Relaxed structures from a DFT study of a free-standing (101) film of 8 cation layers cut from polar orthorhombic (Pca21) HfO2; polar axis c, with 3 HCl taken up on each face per 36 Å² cell, faces named by its polarization as cut

They can include metastable forms, forms that only their symmetry keeps from distorting, and reference structures, such as a clean host or a free molecule. Many lattices were held, and may come from another functional. Learned potentials proposed many of the starting structures, and made any amorphous part.

A film (6 Cl, 6 H, 16 Hf and 32 O atoms), relaxed in r2SCAN+rVV10:
60
Lattice="5.0147 0 0 0 7.2581 0 0 0 32" pbc="T T F"
Cl 2.805 3.42 6.979
H 4.485 4.549 6.982
H 0.291 5.908 7.058
Cl 0.319 0.77 7.183
O 0.34 4.943 7.228
Cl 2.831 6.398 8.292
H 4.235 2.875 8.399
Hf 1.478 4.202 8.979
O 4.84 2.905 9.181
Hf 1.133 0.559 9.47
O 2.223 2.248 9.545
O 0.412 5.847 9.874
O 2.764 4.472 10.501
Hf 3.62 2.526 10.989
O 4.969 0.906 11.106
O 2.483 0.16 11.159
Hf 3.964 5.909 11.31
O 4.864 3.97 11.788
O 2.319 2.495 12.495
Hf 1.379 0.571 12.869
O 2.568 5.479 13.079
O 0.022 6.276 13.071
Hf 1.157 3.979 13.32
O 0.175 2.025 13.719
O 2.708 0.539 14.362
Hf 3.66 5.892 14.79
O 2.498 3.548 15.04
O 0.021 4.354 15.013
Hf 3.873 2.004 15.241
O 4.823 0.092 15.691
O 2.315 5.857 16.294
Hf 1.367 3.954 16.733
O 2.517 1.605 16.955
O 4.986 2.436 16.95
Hf 1.157 0.056 17.202
O 0.192 5.4 17.637
O 2.658 3.901 18.279
Hf 3.668 1.998 18.651
O 0.041 0.496 18.9
O 2.485 6.904 18.872
Hf 3.842 5.387 19.113
O 4.767 3.468 19.633
O 2.308 1.856 20.123
Hf 1.371 7.234 20.65
O 2.309 5.129 20.782
O 4.789 5.927 20.84
Hf 1.241 3.321 21.013
O 0.275 1.521 21.647
O 2.755 0.01 22.177
O 2.833 3.195 22.443
Hf 3.527 5.268 22.491
O 0.278 4.139 22.656
Hf 3.807 1.557 23.04
H 0.553 3.9 23.571
Cl 0.067 6.765 23.868
Cl 2.582 5.087 24.731
O 2.551 0.999 24.753
H 2.401 0.044 24.902
H 1.719 1.484 24.967
Cl 0.009 2.542 25.021

A film (6 Cl, 6 H, 16 Hf and 32 O atoms), relaxed in r2SCAN+rVV10:
60
Lattice="5.0147 0 0 0 7.2581 0 0 0 32.6" pbc="T T F"
H 0.75 4.705 7
Cl 2.666 3.417 7.557
H 0.135 5.945 7.747
Cl 0.305 0.772 7.766
O 0.326 4.983 7.824
Cl 2.849 6.412 8.908
H 4.232 2.943 8.96
Hf 1.466 4.206 9.585
O 4.812 2.929 9.756
Hf 1.133 0.56 10.054
O 2.204 2.255 10.153
O 0.393 5.851 10.43
O 2.756 4.478 11.104
Hf 3.622 2.538 11.574
O 4.956 0.904 11.682
O 2.464 0.152 11.751
Hf 3.959 5.92 11.889
O 4.878 3.979 12.356
O 2.324 2.497 13.085
Hf 1.374 0.577 13.458
O 0.024 6.277 13.65
O 2.574 5.478 13.668
Hf 1.16 3.985 13.898
O 0.165 2.034 14.289
O 2.705 0.542 14.949
Hf 3.663 5.895 15.374
O 2.496 3.549 15.624
O 0.021 4.355 15.591
Hf 3.873 2.008 15.821
O 4.831 0.098 16.263
O 2.318 5.86 16.878
Hf 1.366 3.958 17.314
O 2.522 1.604 17.537
O 4.99 2.437 17.53
Hf 1.158 0.061 17.782
O 0.187 5.404 18.211
O 2.658 3.904 18.861
Hf 3.671 2.003 19.232
O 0.038 0.496 19.48
O 2.48 6.902 19.453
Hf 3.842 5.39 19.692
O 4.77 3.472 20.211
O 2.309 1.855 20.702
Hf 1.372 7.235 21.23
O 2.31 5.13 21.363
O 4.789 5.928 21.419
Hf 1.243 3.322 21.592
O 0.275 1.522 22.224
O 2.756 0.011 22.757
O 2.835 3.196 23.022
Hf 3.528 5.269 23.071
O 0.279 4.14 23.235
Hf 3.809 1.558 23.619
H 0.556 3.902 24.15
Cl 0.069 6.766 24.447
O 2.551 1.001 25.33
Cl 2.583 5.087 25.311
H 2.4 0.046 25.48
H 1.719 1.487 25.544
Cl 0.009 2.543 25.6

A film (6 Cl, 6 H, 16 Hf and 32 O atoms), relaxed in r2SCAN+rVV10:
60
Lattice="5.0147 0 0 0 7.2581 0 0 0 32.6" pbc="T T F"
H 0.834 4.811 6.981
Cl 2.766 3.451 7.508
H 4.431 4.604 7.629
O 0.337 4.91 7.802
Cl 0.294 0.895 7.864
Cl 2.855 6.363 8.875
H 4.282 2.868 8.996
Hf 1.481 4.191 9.599
O 4.775 3.052 9.822
Hf 1.168 0.498 10.06
O 2.207 2.242 10.127
O 0.41 5.82 10.473
O 2.723 4.464 11.146
Hf 3.611 2.502 11.582
O 4.992 0.908 11.675
O 2.511 0.16 11.761
Hf 3.961 5.885 11.916
O 4.841 3.953 12.408
O 2.317 2.479 13.097
Hf 1.38 0.558 13.467
O 2.549 5.484 13.687
O 0.005 6.281 13.667
Hf 1.158 3.962 13.918
O 0.174 2.006 14.32
O 2.699 0.531 14.969
Hf 3.654 5.881 15.392
O 2.499 3.54 15.638
O 0.021 4.346 15.607
Hf 3.87 1.992 15.84
O 4.815 0.081 16.294
O 2.31 5.846 16.896
Hf 1.363 3.943 17.331
O 4.982 2.427 17.549
O 2.512 1.595 17.555
Hf 1.152 0.046 17.802
O 0.186 5.388 18.233
O 2.653 3.891 18.877
Hf 3.663 1.989 19.251
O 0.033 0.484 19.499
O 2.477 6.891 19.472
Hf 3.837 5.376 19.711
O 4.762 3.458 20.232
O 2.302 1.844 20.721
Hf 1.366 7.223 21.249
O 2.304 5.117 21.382
O 4.783 5.915 21.438
Hf 1.236 3.31 21.611
O 0.269 1.51 22.244
O 2.75 7.257 22.776
O 2.828 3.184 23.041
Hf 3.522 5.257 23.09
O 0.273 4.127 23.255
Hf 3.802 1.546 23.638
H 0.549 3.89 24.17
Cl 0.062 6.753 24.466
O 2.545 0.989 25.35
Cl 2.576 5.076 25.329
H 2.394 0.034 25.499
H 1.713 1.474 25.564
Cl 0.003 2.53 25.619
